Relaxed surfaces of RbLiAlSnCuS5 (P2221)

Miller indices refer to the conventional cell with roughly a = 14.4 Å, b = 5.6 Å, c = 5.6 Å. A slab's termination, or an adsorbate's site, needn't be the most stable one. Unless it was free, the lattice is the bulk crystal's, which may come from another functional.

A (100) slab (2 Al, 2 Cu, 2 Li, 2 Rb, 10 S and 2 Sn atoms), relaxed in r2SCAN:
20
Lattice="5.4096 0 0 0 5.5165 0 0 0 30.9345" pbc="T T F"
Rb 1.19 4.05 8.406
S 1.269 1.313 10.04
S 3.918 4.021 10.083
Sn 2.753 0.077 11.371
Li 5.389 2.746 11.487
S 1.356 4.216 12.942
S 4.063 1.396 12.999
Al 0.014 0.019 14.199
Cu 2.683 2.815 14.21
S 1.297 1.412 15.467
S 4.112 4.171 15.467
Cu 2.727 0.056 16.725
Al 5.396 2.777 16.735
S 1.347 4.154 17.936
S 4.053 1.458 17.992
Li 0.02 5.504 19.448
Sn 2.657 2.835 19.563
S 1.492 1.263 20.852
S 4.14 4.071 20.894
Rb 4.22 1.292 22.528

A (100) slab (2 Al, 2 Cu, 2 Li, 2 Rb, 10 S and 2 Sn atoms), relaxed in r2SCAN with the first 6 atoms held:
20
Lattice="5.4096 0 0 0 5.5165 0 0 0 29.4138" pbc="T T F"
S 4.065 1.403 12.946
S 1.345 4.114 12.946
Li 0 0 14.467
Sn 2.705 2.758 14.528
S 1.38 1.37 15.874
S 4.03 4.146 15.874
S 3.474 0.783 7.988
S 1.935 4.734 7.988
Cu 2.705 2.758 9.132
Al 0 0 9.153
S 1.247 1.432 10.426
S 4.163 4.084 10.426
Cu 2.705 0 11.672
Al 0 2.758 11.738
Rb 4.066 1.378 17.966
Rb 1.344 4.139 17.966
S 1.418 1.317 20.091
S 3.992 4.2 20.091
Li 0 2.758 21.157
Sn 2.705 0 21.648

A (210) slab (6 Al, 6 Cu, 6 Li, 6 Rb, 30 S and 6 Sn atoms), relaxed in r2SCAN:
60
Lattice="5.5165 0 0 0 18.5227 0 0 0 28.7802" pbc="T T F"
S 1.306 7.389 7.823
S 4.085 16.397 8.033
Li 0.505 17.618 8.174
Rb 1.52 4.269 8.443
S 4.074 12.882 9.13
Cu 5.206 14.838 9.173
S 1.7 0.499 9.554
Sn 5.403 7.345 9.601
S 3.925 9.343 9.582
S 4.153 5.372 10
Al 5.044 11.143 10.085
Sn 3.038 17.103 10.071
S 1.448 15.139 10.478
Al 2.692 13.307 10.853
Rb 4.281 2.226 10.983
S 1.414 11.422 11.203
Cu 2.719 9.493 11.515
S 1.217 7.772 11.765
Li 2.725 5.819 11.881
S 4.273 17.508 12.027
S 1.426 3.825 12.238
Li 0.03 15.508 12.47
S 4.071 13.487 12.66
Cu 5.447 11.644 12.958
Rb 1.491 0.56 13.205
S 4.077 9.802 13.381
Al 5.458 7.995 13.594
S 4.091 6.206 13.942
Sn 5.503 4.161 14.056
S 4.195 2.241 14.396
S 1.437 15.846 14.384
Sn 2.745 13.926 14.724
S 1.332 11.881 14.838
Al 2.7 10.092 15.187
S 1.319 8.284 15.399
Rb 4.249 17.527 15.576
Cu 2.688 6.442 15.822
S 1.313 4.6 16.12
Li 2.788 2.578 16.31
S 4.184 14.261 16.542
S 1.515 0.579 16.753
Li 5.483 12.268 16.899
S 3.975 10.315 17.015
Cu 5.478 8.594 17.265
S 4.172 6.665 17.577
Rb 1.522 15.861 17.797
Al 5.45 4.78 17.927
S 4.206 2.948 18.302
Sn 0.279 0.984 18.709
Al 2.286 6.944 18.695
S 1.395 12.715 18.78
S 1.167 8.744 19.198
Sn 2.645 10.742 19.179
S 4.458 17.588 19.226
Cu 2.448 3.249 19.607
S 1.316 5.205 19.651
Rb 4.278 13.818 20.337
Li 3.263 0.469 20.606
S 1.327 1.69 20.748
S 4.064 10.698 20.957
